Relaxed structures from a DFT study of these cases:
- a 2-atom Cu cluster on α-cristobalite SiO2(101) with 4.9 Si-H per nm²
- a single Cu adatom on α-cristobalite SiO2(101) with 4.9 Si-H per nm²
- a 3-atom Cu cluster on α-cristobalite SiO2(101) with 4.9 Si-H per nm²
- a 4-atom Cu cluster on α-cristobalite SiO2(101) with 4.9 Si-H per nm²
- a 5-atom Cu cluster on α-cristobalite SiO2(101) with 4.9 Si-H per nm²
- a 6-atom Cu cluster on α-cristobalite SiO2(101) with 4.9 Si-H per nm²

They can include metastable forms and reference structures, such as a clean host or a free molecule. Learned potentials proposed many of the starting structures, and made any amorphous part.

A clean slab (H16O56Si32), relaxed in r2SCAN+rVV10 with the first 40 atoms held:
104
Lattice="12.8567 0 0 -2.0524 12.6918 0 0 0 26.7" pbc="T T F"
H 7.08 2.814 2
H 3.353 5.987 2
H -0.375 9.16 2
H 8.755 12.333 2
H 1.73 0.184 2.474
H 10.859 3.357 2.474
H 7.132 6.53 2.474
H 3.405 9.703 2.474
O 5.86 1.102 3.332
O 2.133 4.275 3.332
O 11.262 7.448 3.332
O 7.535 10.621 3.332
Si 6.589 2.542 3.355
Si 2.862 5.715 3.355
Si -0.866 8.888 3.355
Si 8.264 12.061 3.355
Si 2.254 0.295 3.843
O 9.267 0.518 3.774
Si 11.383 3.467 3.843
O 5.539 3.691 3.774
Si 7.656 6.64 3.843
O 1.812 6.864 3.774
Si 3.929 9.813 3.843
O 10.941 10.037 3.774
O 0 2.816 3.898
O 9.129 5.989 3.898
O 5.402 9.162 3.898
O 1.675 12.335 3.898
Si 5.232 0.017 4.345
O 2.383 1.84 4.29
Si 1.505 3.19 4.345
O 11.512 5.013 4.29
Si 10.634 6.363 4.345
O 7.785 8.186 4.29
Si 6.907 9.536 4.345
O 4.058 11.359 4.29
O 7.806 2.578 4.414
O 4.078 5.75 4.414
O 0.351 8.923 4.414
O 9.481 12.096 4.414
Si 9.104 1.719 4.845
Si 5.377 4.892 4.845
Si 1.649 8.065 4.845
Si 10.779 11.238 4.845
O 10.408 2.673 4.865
O 6.681 5.846 4.865
O 2.953 9.019 4.865
O -0.774 12.192 4.865
O 5.264 0.643 5.836
O 1.537 3.815 5.836
O 10.666 6.988 5.836
O 6.939 10.161 5.836
O 8.9 1.127 6.33
O 5.173 4.3 6.33
O 1.446 7.473 6.33
O 10.575 10.646 6.33
Si 4.7 0.371 7.321
O 0.22 2.113 7.324
Si 0.972 3.544 7.321
O 9.35 5.286 7.324
Si 10.102 6.717 7.321
O 5.622 8.459 7.324
Si 6.375 9.89 7.321
O 1.895 11.632 7.324
O 3.661 1.536 7.731
O -0.067 4.709 7.731
O 9.063 7.882 7.731
O 5.336 11.055 7.731
Si 9.505 1.282 7.82
Si 5.778 4.455 7.82
Si 2.051 7.628 7.82
Si -1.676 10.801 7.82
O 10.972 0.613 7.903
O 7.245 3.786 7.903
O 3.517 6.959 7.903
O -0.21 10.132 7.903
O 9.654 2.835 8.246
O 5.926 6.008 8.246
O 2.199 9.181 8.246
O -1.528 12.354 8.246
Si 12.481 1.005 8.344
Si 8.753 4.178 8.344
Si 5.026 7.351 8.344
Si 1.299 10.524 8.344
O 5.902 0.4 8.402
O 2.174 3.573 8.402
O 11.304 6.746 8.402
O 7.576 9.918 8.402
O 8.514 0.52 8.839
Si 3.491 2.725 8.824
O 4.787 3.693 8.839
Si -0.236 5.898 8.824
O 1.06 6.866 8.839
Si 8.893 9.071 8.824
O 10.189 10.039 8.839
Si 5.166 12.244 8.824
H 12.521 1.519 9.721
H 8.794 4.692 9.721
H 5.066 7.865 9.721
H 1.339 11.038 9.721
H 3.311 2.181 10.174
H -0.416 5.354 10.174
H 8.713 8.527 10.174
H 4.986 11.7 10.174

A slab (CuH16O56Si32, net moment 1 μB), relaxed in r2SCAN+rVV10 with the first 40 atoms held:
105
Lattice="12.8567 0 0 -2.0524 12.6918 0 0 0 26.7" pbc="T T F"
H 7.08 2.814 2
H 3.353 5.987 2
H -0.375 9.16 2
H 8.755 12.333 2
H 1.73 0.184 2.474
H 10.859 3.357 2.474
H 7.132 6.53 2.474
H 3.405 9.703 2.474
O 5.86 1.102 3.332
O 2.133 4.275 3.332
O 11.262 7.448 3.332
O 7.535 10.621 3.332
Si 6.589 2.542 3.355
Si 2.862 5.715 3.355
Si -0.866 8.888 3.355
Si 8.264 12.061 3.355
Si 2.254 0.294 3.843
O 9.267 0.518 3.774
Si 11.383 3.467 3.843
O 5.539 3.691 3.774
Si 7.656 6.64 3.843
O 1.812 6.864 3.774
Si 3.929 9.813 3.843
O 10.941 10.037 3.774
O 0 2.816 3.898
O 9.129 5.989 3.898
O 5.402 9.162 3.898
O 1.675 12.335 3.898
Si 5.232 0.017 4.345
O 2.383 1.84 4.29
Si 1.505 3.19 4.345
O 11.512 5.013 4.29
Si 10.634 6.363 4.345
O 7.785 8.186 4.29
Si 6.907 9.536 4.345
O 4.058 11.359 4.29
O 7.806 2.578 4.414
O 4.078 5.75 4.414
O 0.351 8.923 4.414
O 9.48 12.096 4.414
Si 9.104 1.719 4.846
Si 5.377 4.892 4.846
Si 1.648 8.066 4.843
Si 10.778 11.238 4.846
O 10.408 2.673 4.867
O 6.681 5.846 4.866
O 2.954 9.018 4.867
O -0.774 12.192 4.866
O 5.262 0.644 5.836
O 1.536 3.819 5.835
O 10.671 6.995 5.833
O 6.939 10.16 5.837
O 8.902 1.123 6.331
O 5.174 4.298 6.331
O 1.438 7.472 6.33
O 10.575 10.642 6.331
Si 4.703 0.366 7.324
O 0.24 2.101 7.329
Si 0.984 3.534 7.322
O 9.39 5.277 7.334
Si 10.12 6.718 7.323
O 5.637 8.444 7.328
Si 6.38 9.881 7.324
O 1.905 11.622 7.323
O 3.655 1.521 7.743
O -0.062 4.691 7.744
O 9.071 7.871 7.743
O 5.335 11.04 7.737
Si 9.515 1.271 7.819
Si 5.797 4.441 7.817
Si 2.065 7.629 7.808
Si -1.671 10.792 7.821
O 10.983 0.601 7.893
O 7.27 3.784 7.879
O 3.53 6.952 7.878
O -0.204 10.119 7.897
O 9.671 2.822 8.25
O -1.516 12.344 8.25
Si 12.49 0.993 8.346
Si 8.774 4.168 8.344
O 5.936 5.992 8.255
O 2.204 9.173 8.252
Si 1.302 10.519 8.344
O 5.909 0.396 8.4
O 2.198 3.579 8.394
O 11.338 6.764 8.391
Si 5.04 7.338 8.354
O 7.585 9.915 8.403
O 8.526 0.506 8.838
Si 3.506 2.715 8.839
O 4.824 3.655 8.834
Si -0.23 5.886 8.829
O 1.101 6.829 8.843
Si 8.899 9.066 8.831
O 10.198 10.03 8.844
Si 5.171 12.236 8.826
H 12.522 1.509 9.724
H 8.801 4.679 9.724
H 5.067 7.863 9.727
H 1.338 11.033 9.722
H 3.312 2.171 10.186
H -0.418 5.361 10.185
H 8.715 8.526 10.183
H 4.988 11.698 10.178
Cu 2.714 5.601 10.306

A slab (CuH16O56Si32, net moment 1 μB), relaxed in r2SCAN+rVV10 with the first 40 atoms held:
105
Lattice="12.8567 0 0 -2.0524 12.6918 0 0 0 26.7" pbc="T T F"
H 7.08 2.814 2
H 3.353 5.987 2
H -0.375 9.16 2
H 8.755 12.333 2
H 1.73 0.184 2.474
H 10.859 3.357 2.474
H 7.132 6.53 2.474
H 3.405 9.703 2.474
O 5.86 1.102 3.332
O 2.133 4.275 3.332
O 11.262 7.448 3.332
O 7.535 10.621 3.332
Si 6.589 2.542 3.355
Si 2.862 5.715 3.355
Si -0.866 8.888 3.355
Si 8.264 12.061 3.355
Si 2.254 0.294 3.843
O 9.267 0.518 3.774
Si 11.383 3.467 3.843
O 5.539 3.691 3.774
Si 7.656 6.64 3.843
O 1.812 6.864 3.774
Si 3.929 9.813 3.843
O 10.941 10.037 3.774
O 0 2.816 3.898
O 9.129 5.989 3.898
O 5.402 9.162 3.898
O 1.675 12.335 3.898
Si 5.232 0.017 4.345
O 2.383 1.84 4.29
Si 1.505 3.19 4.345
O 11.512 5.013 4.29
Si 10.634 6.363 4.345
O 7.785 8.186 4.29
Si 6.907 9.536 4.345
O 4.058 11.359 4.29
O 7.806 2.578 4.414
O 4.078 5.75 4.414
O 0.351 8.923 4.414
O 9.48 12.096 4.414
Si 9.103 1.719 4.846
Si 5.376 4.892 4.846
Si 1.649 8.065 4.846
Si 10.777 11.238 4.843
O 10.408 2.673 4.865
O 6.68 5.847 4.865
O 2.954 9.019 4.865
O -0.774 12.19 4.867
O 5.267 0.649 5.833
O 1.537 3.82 5.834
O 10.673 6.99 5.834
O 6.939 10.168 5.833
O 8.905 1.125 6.331
O 5.175 4.3 6.331
O 1.448 7.474 6.332
O 10.565 10.639 6.33
Si 4.707 0.381 7.321
O 0.219 2.129 7.329
Si 0.976 3.557 7.324
O 9.355 5.301 7.337
Si 10.118 6.723 7.323
O 5.649 8.468 7.347
Si 6.384 9.906 7.324
O 1.91 11.639 7.324
O 3.665 1.544 7.728
O -0.06 4.724 7.733
O 9.084 7.902 7.718
O 5.346 11.066 7.738
Si 9.513 1.287 7.821
Si 5.785 4.456 7.821
Si 2.063 7.632 7.82
Si -1.646 10.816 7.797
O 10.979 0.614 7.903
O 7.254 3.788 7.896
O 3.533 6.967 7.889
O -0.189 10.136 7.865
O 9.666 2.843 8.234
O 5.938 6.01 8.242
O 2.214 9.186 8.239
O -1.516 12.366 8.217
Si 12.487 1.014 8.346
Si 8.76 4.18 8.347
Si 1.315 10.528 8.344
O 5.913 0.417 8.397
O 2.183 3.584 8.398
O 11.319 6.764 8.402
Si 5.037 7.352 8.351
O 7.609 9.954 8.384
O 8.523 0.53 8.844
Si 3.495 2.731 8.826
O 4.795 3.695 8.84
Si -0.224 5.911 8.833
O 1.077 6.87 8.843
Si 8.894 9.075 8.817
O 10.223 10.041 8.849
Si 5.171 12.258 8.831
H 12.534 1.508 9.728
H 8.796 4.684 9.728
H 5.067 7.853 9.732
H 1.336 11.04 9.721
H 3.311 2.186 10.174
H -0.411 5.366 10.18
H 8.718 8.54 10.17
H 4.985 11.715 10.18
Cu 11.135 10.157 10.816

A slab (CuH16O56Si32, net moment 1 μB), relaxed in r2SCAN+rVV10 with the first 40 atoms held:
105
Lattice="12.8567 0 0 -2.0524 12.6918 0 0 0 26.7" pbc="T T F"
H 7.08 2.814 2
H 3.353 5.987 2
H -0.375 9.16 2
H 8.755 12.333 2
H 1.73 0.184 2.474
H 10.859 3.357 2.474
H 7.132 6.53 2.474
H 3.405 9.703 2.474
O 5.86 1.102 3.332
O 2.133 4.275 3.332
O 11.262 7.448 3.332
O 7.535 10.621 3.332
Si 6.589 2.542 3.355
Si 2.862 5.715 3.355
Si -0.866 8.888 3.355
Si 8.264 12.061 3.355
Si 2.254 0.294 3.843
O 9.267 0.518 3.774
Si 11.383 3.467 3.843
O 5.539 3.691 3.774
Si 7.656 6.64 3.843
O 1.812 6.864 3.774
Si 3.929 9.813 3.843
O 10.941 10.037 3.774
O 0 2.816 3.898
O 9.129 5.989 3.898
O 5.402 9.162 3.898
O 1.675 12.335 3.898
Si 5.232 0.017 4.345
O 2.383 1.84 4.29
Si 1.505 3.19 4.345
O 11.512 5.013 4.29
Si 10.634 6.363 4.345
O 7.785 8.186 4.29
Si 6.907 9.536 4.345
O 4.058 11.359 4.29
O 7.806 2.578 4.414
O 4.078 5.75 4.414
O 0.351 8.923 4.414
O 9.48 12.096 4.414
Si 9.104 1.72 4.845
Si 5.376 4.892 4.845
Si 1.649 8.065 4.846
Si 10.777 11.238 4.842
O 10.408 2.673 4.864
O 6.68 5.847 4.864
O 2.953 9.019 4.864
O -0.775 12.19 4.866
O 5.266 0.647 5.833
O 1.537 3.82 5.833
O 10.673 6.989 5.834
O 6.938 10.167 5.833
O 8.905 1.126 6.331
O 5.175 4.301 6.331
O 1.448 7.476 6.332
O 10.567 10.637 6.328
Si 4.703 0.382 7.321
O 0.211 2.136 7.328
Si 0.974 3.56 7.322
O 9.349 5.307 7.34
Si 10.116 6.727 7.323
O 5.641 8.471 7.344
Si 6.379 9.907 7.322
O 1.901 11.643 7.326
O 3.664 1.549 7.725
O -0.059 4.731 7.728
O 9.088 7.912 7.715
O 5.343 11.07 7.734
Si 9.51 1.29 7.822
Si 5.782 4.46 7.821
Si 2.06 7.636 7.82
Si -1.649 10.821 7.796
O 10.976 0.619 7.907
O 7.25 3.793 7.9
O 3.528 6.97 7.893
O -0.195 10.137 7.876
O 9.662 2.847 8.233
O 5.934 6.014 8.241
O 2.21 9.19 8.237
O -1.515 12.373 8.204
Si 12.484 1.018 8.344
Si 8.757 4.184 8.349
Si 1.31 10.531 8.347
O 5.907 0.415 8.398
O 2.179 3.584 8.398
O 11.316 6.766 8.403
Si 5.034 7.355 8.35
O 7.6 9.951 8.387
O 8.517 0.535 8.842
Si 3.493 2.733 8.825
O 4.79 3.7 8.839
Si -0.226 5.914 8.831
O 1.072 6.878 8.843
Si 8.891 9.08 8.817
Si 5.168 12.26 8.829
O 10.212 10.058 8.85
H 12.538 1.51 9.727
H 8.794 4.686 9.73
H 5.067 7.859 9.731
H 1.335 11.04 9.724
H 3.31 2.187 10.172
H -0.411 5.366 10.177
H 8.72 8.539 10.168
H 4.985 11.714 10.177
Cu 10.961 10.418 10.842

A slab (CuH16O56Si32, net moment 1 μB), relaxed in r2SCAN+rVV10 with the first 40 atoms held:
105
Lattice="12.8567 0 0 -2.0524 12.6918 0 0 0 26.7" pbc="T T F"
H 7.08 2.814 2
H 3.353 5.987 2
H -0.375 9.16 2
H 8.755 12.333 2
H 1.73 0.184 2.474
H 10.859 3.357 2.474
H 7.132 6.53 2.474
H 3.405 9.703 2.474
O 5.86 1.102 3.332
O 2.133 4.275 3.332
O 11.262 7.448 3.332
O 7.535 10.621 3.332
Si 6.589 2.542 3.355
Si 2.862 5.715 3.355
Si -0.866 8.888 3.355
Si 8.264 12.061 3.355
Si 2.254 0.294 3.843
O 9.267 0.518 3.774
Si 11.383 3.467 3.843
O 5.539 3.691 3.774
Si 7.656 6.64 3.843
O 1.812 6.864 3.774
Si 3.929 9.813 3.843
O 10.941 10.037 3.774
O 0 2.816 3.898
O 9.129 5.989 3.898
O 5.402 9.162 3.898
O 1.675 12.335 3.898
Si 5.232 0.017 4.345
O 2.383 1.84 4.29
Si 1.505 3.19 4.345
O 11.512 5.013 4.29
Si 10.634 6.363 4.345
O 7.785 8.186 4.29
Si 6.907 9.536 4.345
O 4.058 11.359 4.29
O 7.806 2.578 4.414
O 4.078 5.75 4.414
O 0.351 8.923 4.414
O 9.48 12.096 4.414
Si 9.104 1.72 4.845
Si 5.377 4.892 4.845
Si 1.648 8.065 4.842
Si 10.778 11.239 4.845
O 10.407 2.674 4.864
O 6.68 5.846 4.863
O 2.953 9.017 4.866
O -0.775 12.192 4.863
O 5.263 0.645 5.834
O 1.545 3.816 5.834
O 10.665 6.994 5.833
O 6.944 10.168 5.832
O 8.903 1.129 6.331
O 5.177 4.303 6.332
O 1.433 7.468 6.329
O 10.581 10.646 6.331
Si 4.704 0.382 7.324
O 0.226 2.125 7.337
Si 0.989 3.547 7.322
O 9.377 5.296 7.348
Si 10.113 6.732 7.323
O 5.638 8.466 7.322
Si 6.383 9.899 7.32
O 1.892 11.647 7.332
O 3.67 1.551 7.734
O -0.045 4.725 7.718
O 9.076 7.892 7.74
O 5.342 11.062 7.728
Si 9.511 1.285 7.82
Si 5.789 4.462 7.819
Si 2.079 7.644 7.795
Si -1.67 10.807 7.821
O 10.979 0.618 7.899
O 7.258 3.797 7.893
O 3.537 6.967 7.86
O -0.205 10.136 7.907
O 9.662 2.839 8.244
O 5.938 6.015 8.241
O 2.208 9.191 8.221
O -1.52 12.362 8.238
Si 12.485 1.008 8.348
Si 5.04 7.358 8.342
Si 1.303 10.533 8.347
O 5.91 0.407 8.399
O 2.188 3.588 8.402
Si 8.763 4.181 8.352
O 11.338 6.779 8.383
O 7.587 9.931 8.398
O 8.521 0.524 8.839
Si 3.504 2.738 8.832
O 4.803 3.7 8.841
Si -0.234 5.899 8.814
Si 8.899 9.085 8.83
O 10.196 10.05 8.843
Si 5.171 12.249 8.824
O 1.098 6.863 8.851
H 12.523 1.514 9.728
H 8.795 4.684 9.733
H 5.06 7.872 9.717
H 1.352 11.027 9.73
H 3.319 2.194 10.179
H -0.413 5.364 10.165
H 8.715 8.542 10.179
H 4.989 11.704 10.172
Cu 2.07 6.89 10.777

A slab (CuH16O56Si32, net moment 1 μB), relaxed in r2SCAN+rVV10 with the first 40 atoms held:
105
Lattice="12.8567 0 0 -2.0524 12.6918 0 0 0 26.7" pbc="T T F"
H 7.08 2.814 2
H 3.353 5.987 2
H -0.375 9.16 2
H 8.755 12.333 2
H 1.73 0.184 2.474
H 10.859 3.357 2.474
H 7.132 6.53 2.474
H 3.405 9.703 2.474
O 5.86 1.102 3.332
O 2.133 4.275 3.332
O 11.262 7.448 3.332
O 7.535 10.621 3.332
Si 6.589 2.542 3.355
Si 2.862 5.715 3.355
Si -0.866 8.888 3.355
Si 8.264 12.061 3.355
Si 2.254 0.294 3.843
O 9.267 0.518 3.774
Si 11.383 3.467 3.843
O 5.539 3.691 3.774
Si 7.656 6.64 3.843
O 1.812 6.864 3.774
Si 3.929 9.813 3.843
O 10.941 10.037 3.774
O 0 2.816 3.898
O 9.129 5.989 3.898
O 5.402 9.162 3.898
O 1.675 12.335 3.898
Si 5.232 0.017 4.345
O 2.383 1.84 4.29
Si 1.505 3.19 4.345
O 11.512 5.013 4.29
Si 10.634 6.363 4.345
O 7.785 8.186 4.29
Si 6.907 9.536 4.345
O 4.058 11.359 4.29
O 7.806 2.578 4.414
O 4.078 5.75 4.414
O 0.351 8.923 4.414
O 9.48 12.096 4.414
Si 9.104 1.719 4.846
Si 5.377 4.892 4.846
Si 1.647 8.066 4.843
Si 10.778 11.238 4.846
O 10.407 2.674 4.865
O 6.681 5.847 4.864
O 2.954 9.016 4.867
O -0.774 12.192 4.864
O 5.264 0.642 5.836
O 1.54 3.822 5.832
O 10.666 6.996 5.831
O 6.947 10.168 5.832
O 8.906 1.125 6.331
O 5.18 4.301 6.332
O 1.428 7.474 6.332
O 10.58 10.643 6.332
Si 4.718 0.363 7.328
O 0.249 2.102 7.324
Si 1.001 3.53 7.322
Si 10.144 6.728 7.332
O 5.681 8.442 7.325
Si 6.403 9.886 7.324
O 1.928 11.616 7.331
O 9.427 5.283 7.373
O -0.047 4.687 7.746
O 5.349 11.033 7.744
Si 9.526 1.269 7.817
O 3.671 1.513 7.755
Si 5.806 4.443 7.816
O 3.56 6.969 7.821
Si 2.092 7.628 7.793
O 9.096 7.874 7.763
Si -1.657 10.797 7.817
O 10.995 0.603 7.881
O 7.285 3.797 7.864
O -0.19 10.125 7.886
O -1.504 12.349 8.241
Si 12.499 0.995 8.34
O 9.677 2.82 8.251
O 5.945 5.993 8.256
Si 5.057 7.342 8.339
O 2.206 9.165 8.258
Si 1.312 10.517 8.348
O 5.932 0.396 8.393
O 2.215 3.575 8.385
Si 8.784 4.166 8.356
O 11.392 6.798 8.364
O 7.615 9.932 8.392
O 8.544 0.498 8.837
Si 3.52 2.719 8.839
O 4.839 3.654 8.833
Si -0.211 5.884 8.821
O 1.152 6.801 8.848
Si 8.919 9.079 8.84
O 10.222 10.036 8.848
Si 5.187 12.233 8.828
H 12.527 1.509 9.718
H 8.792 4.657 9.741
H 5.053 7.864 9.711
H 1.342 11.024 9.726
H 3.324 2.19 10.19
H -0.421 5.379 10.181
H 8.724 8.55 10.193
H 4.999 11.699 10.18
Cu 2.377 6.004 10.486

A slab (CuH16O56Si32, net moment 1 μB), relaxed in r2SCAN+rVV10 with the first 40 atoms held:
105
Lattice="12.8567 0 0 -2.0524 12.6918 0 0 0 26.7" pbc="T T F"
H 7.08 2.814 2
H 3.353 5.987 2
H -0.375 9.16 2
H 8.755 12.333 2
H 1.73 0.184 2.474
H 10.859 3.357 2.474
H 7.132 6.53 2.474
H 3.405 9.703 2.474
O 5.86 1.102 3.332
O 2.133 4.275 3.332
O 11.262 7.448 3.332
O 7.535 10.621 3.332
Si 6.589 2.542 3.355
Si 2.862 5.715 3.355
Si -0.866 8.888 3.355
Si 8.264 12.061 3.355
Si 2.254 0.294 3.843
O 9.267 0.518 3.774
Si 11.383 3.467 3.843
O 5.539 3.691 3.774
Si 7.656 6.64 3.843
O 1.812 6.864 3.774
Si 3.929 9.813 3.843
O 10.941 10.037 3.774
O 0 2.816 3.898
O 9.129 5.989 3.898
O 5.402 9.162 3.898
O 1.675 12.335 3.898
Si 5.232 0.017 4.345
O 2.383 1.84 4.29
Si 1.505 3.19 4.345
O 11.512 5.013 4.29
Si 10.634 6.363 4.345
O 7.785 8.186 4.29
Si 6.907 9.536 4.345
O 4.058 11.359 4.29
O 7.806 2.578 4.414
O 4.078 5.75 4.414
O 0.351 8.923 4.414
O 9.48 12.096 4.414
Si 9.103 1.719 4.846
Si 5.376 4.892 4.846
Si 1.65 8.065 4.846
Si 10.776 11.238 4.843
O 10.408 2.673 4.865
O 6.68 5.847 4.864
O 2.954 9.02 4.864
O -0.774 12.189 4.867
O 5.274 0.65 5.832
O 1.536 3.814 5.836
O 10.67 6.994 5.832
O 6.939 10.169 5.831
O 8.906 1.123 6.332
O 5.179 4.299 6.332
O 1.454 7.474 6.332
O 10.554 10.647 6.332
Si 4.725 0.369 7.322
O 0.243 2.103 7.333
Si 0.987 3.54 7.329
O 9.373 5.28 7.323
Si 10.127 6.706 7.322
Si 6.412 9.903 7.33
O 1.948 11.619 7.319
O 5.694 8.459 7.37
O 3.673 1.52 7.739
O 9.08 7.867 7.738
Si 9.522 1.28 7.819
Si 5.795 4.445 7.819
O -0.056 4.695 7.75
Si 2.076 7.621 7.818
O -0.17 10.143 7.816
Si -1.637 10.802 7.792
O 5.367 11.051 7.759
O 10.988 0.608 7.892
O 7.264 3.779 7.886
O 3.553 6.972 7.871
O 9.675 2.832 8.24
Si 12.492 1 8.349
Si 8.769 4.171 8.339
O 5.946 5.996 8.251
O 2.216 9.172 8.253
Si 1.326 10.519 8.334
O -1.523 12.341 8.252
O 5.935 0.411 8.392
O 2.2 3.57 8.395
O 11.338 6.75 8.388
Si 5.054 7.342 8.356
O 7.661 9.971 8.363
O 8.54 0.521 8.848
Si 3.508 2.715 8.829
O 4.811 3.675 8.838
Si -0.211 5.896 8.838
O 1.103 6.837 8.834
Si 8.914 9.058 8.819
Si 5.187 12.252 8.839
O 10.278 9.977 8.851
H 12.525 1.504 9.728
H 8.799 4.684 9.716
H 5.067 7.835 9.74
H 1.323 11.044 9.706
H 3.323 2.178 10.179
H -0.404 5.364 10.188
H 8.706 8.547 10.177
H 4.994 11.722 10.191
Cu -1.357 9.238 10.485

A clean slab (H16O56Si32), relaxed in PBEsol with the first 40 atoms held:
104
Lattice="12.8567 0 0 -2.0524 12.6918 0 0 0 26.7" pbc="T T F"
H 7.08 2.814 2
H 3.353 5.987 2
H -0.375 9.16 2
H 8.755 12.333 2
H 1.73 0.184 2.474
H 10.859 3.357 2.474
H 7.132 6.53 2.474
H 3.405 9.703 2.474
O 5.86 1.102 3.332
O 2.133 4.275 3.332
O 11.262 7.448 3.332
O 7.535 10.621 3.332
Si 6.589 2.542 3.355
Si 2.862 5.715 3.355
Si -0.866 8.888 3.355
Si 8.264 12.061 3.355
Si 2.254 0.295 3.843
O 9.267 0.518 3.774
Si 11.383 3.467 3.843
O 5.539 3.691 3.774
Si 7.656 6.64 3.843
O 1.812 6.864 3.774
Si 3.929 9.813 3.843
O 10.941 10.037 3.774
O 0 2.816 3.898
O 9.129 5.989 3.898
O 5.402 9.162 3.898
O 1.675 12.335 3.898
Si 5.232 0.017 4.345
O 2.383 1.84 4.29
Si 1.505 3.19 4.345
O 11.512 5.013 4.29
Si 10.634 6.363 4.345
O 7.785 8.186 4.29
Si 6.907 9.536 4.345
O 4.058 11.359 4.29
O 7.806 2.578 4.414
O 4.078 5.75 4.414
O 0.351 8.923 4.414
O 9.481 12.096 4.414
Si 9.107 1.719 4.857
O 10.414 2.675 4.881
Si 5.379 4.892 4.857
O 6.687 5.848 4.881
Si 1.652 8.065 4.857
O 2.96 9.021 4.881
Si 10.781 11.238 4.857
O -0.767 12.194 4.881
O 5.265 0.634 5.849
O 1.538 3.807 5.849
O 10.668 6.98 5.849
O 6.94 10.153 5.849
O 8.898 1.134 6.354
O 5.17 4.307 6.354
O 1.443 7.48 6.354
O 10.573 10.653 6.354
Si 4.691 0.36 7.339
O 0.204 2.1 7.34
Si 0.964 3.533 7.339
O 9.333 5.273 7.34
Si 10.094 6.706 7.339
O 5.606 8.446 7.34
Si 6.366 9.879 7.339
O 1.879 11.619 7.34
O 3.646 1.532 7.741
O -0.081 4.704 7.741
O 9.048 7.877 7.741
O 5.321 11.05 7.741
Si 9.496 1.284 7.857
Si 5.768 4.457 7.857
Si 2.041 7.63 7.857
Si -1.686 10.803 7.857
O 10.96 0.597 7.951
O 7.233 3.77 7.951
O 3.506 6.943 7.951
O -0.222 10.116 7.951
O 9.655 2.835 8.307
O 5.928 6.008 8.307
O 2.2 9.181 8.307
O -1.527 12.354 8.307
O 5.883 0.392 8.442
Si 12.471 1.008 8.392
O 2.155 3.565 8.442
Si 8.744 4.181 8.392
O 11.285 6.738 8.442
Si 5.017 7.354 8.392
O 7.557 9.911 8.442
Si 1.289 10.527 8.392
O 8.5 0.519 8.881
Si 3.479 2.711 8.855
O 4.773 3.692 8.881
Si -0.248 5.884 8.855
O 1.046 6.865 8.881
Si 8.881 9.057 8.855
O 10.175 10.037 8.881
Si 5.154 12.23 8.855
H 12.517 1.541 9.774
H 8.79 4.714 9.774
H 5.062 7.887 9.774
H 1.335 11.06 9.774
H 3.302 2.156 10.214
H -0.426 5.329 10.214
H 8.704 8.502 10.214
H 4.977 11.675 10.214

A slab (CuH16O56Si32, net moment 1 μB), relaxed in PBEsol with the first 40 atoms held:
105
Lattice="12.8567 0 0 -2.0524 12.6918 0 0 0 26.7" pbc="T T F"
H 7.08 2.814 2
H 3.353 5.987 2
H -0.375 9.16 2
H 8.755 12.333 2
H 1.73 0.184 2.474
H 10.859 3.357 2.474
H 7.132 6.53 2.474
H 3.405 9.703 2.474
O 5.86 1.102 3.332
O 2.133 4.275 3.332
O 11.262 7.448 3.332
O 7.535 10.621 3.332
Si 6.589 2.542 3.355
Si 2.862 5.715 3.355
Si -0.866 8.888 3.355
Si 8.264 12.061 3.355
Si 2.254 0.294 3.843
O 9.267 0.518 3.774
Si 11.383 3.467 3.843
O 5.539 3.691 3.774
Si 7.656 6.64 3.843
O 1.812 6.864 3.774
Si 3.929 9.813 3.843
O 10.941 10.037 3.774
O 0 2.816 3.898
O 9.129 5.989 3.898
O 5.402 9.162 3.898
O 1.675 12.335 3.898
Si 5.232 0.017 4.345
O 2.383 1.84 4.29
Si 1.505 3.19 4.345
O 11.512 5.013 4.29
Si 10.634 6.363 4.345
O 7.785 8.186 4.29
Si 6.907 9.536 4.345
O 4.058 11.359 4.29
O 7.806 2.578 4.414
O 4.078 5.75 4.414
O 0.351 8.923 4.414
O 9.48 12.096 4.414
Si 9.107 1.718 4.859
O 10.414 2.675 4.882
Si 5.38 4.891 4.859
O 6.688 5.848 4.881
Si 1.65 8.065 4.856
O 2.96 9.018 4.884
Si 10.781 11.237 4.859
O -0.768 12.193 4.881
O 5.264 0.636 5.848
O 1.541 3.813 5.846
O 10.668 6.986 5.845
O 6.947 10.157 5.847
O 8.904 1.133 6.355
O 5.177 4.308 6.356
O 1.423 7.484 6.356
O 10.578 10.651 6.356
Si 4.711 0.354 7.346
O 0.236 2.088 7.341
Si 0.992 3.52 7.34
O 5.666 8.427 7.35
Si 6.396 9.873 7.344
O 1.913 11.604 7.345
O 9.414 5.268 7.389
Si 10.139 6.715 7.351
O 3.657 1.509 7.77
O -0.062 4.681 7.761
Si 2.082 7.631 7.83
O 9.083 7.866 7.777
O 5.336 11.026 7.758
O 10.984 0.588 7.929
Si 9.515 1.27 7.855
O 7.274 3.78 7.911
Si 5.797 4.444 7.852
O 3.548 6.953 7.855
O -0.2 10.111 7.931
Si -1.666 10.798 7.855
O 9.678 2.817 8.317
O 5.945 5.991 8.321
O 2.21 9.167 8.318
O -1.503 12.347 8.307
O 5.915 0.39 8.433
Si 12.49 0.997 8.389
O 2.197 3.567 8.423
Si 8.774 4.168 8.404
O 11.375 6.786 8.407
Si 5.042 7.34 8.389
O 7.599 9.924 8.432
Si 1.304 10.521 8.393
O 8.531 0.494 8.88
Si 3.508 2.706 8.872
O 4.827 3.652 8.876
Si -0.221 5.866 8.861
O 1.134 6.807 8.893
Si 8.908 9.062 8.872
O 10.21 10.032 8.891
Si 5.175 12.218 8.861
H 12.521 1.532 9.77
H 8.786 4.68 9.794
H 5.034 7.875 9.77
H 1.339 11.05 9.776
H 3.315 2.168 10.235
H -0.424 5.349 10.231
H 8.716 8.524 10.235
H 4.99 11.675 10.224
Cu 2.346 6.023 10.544
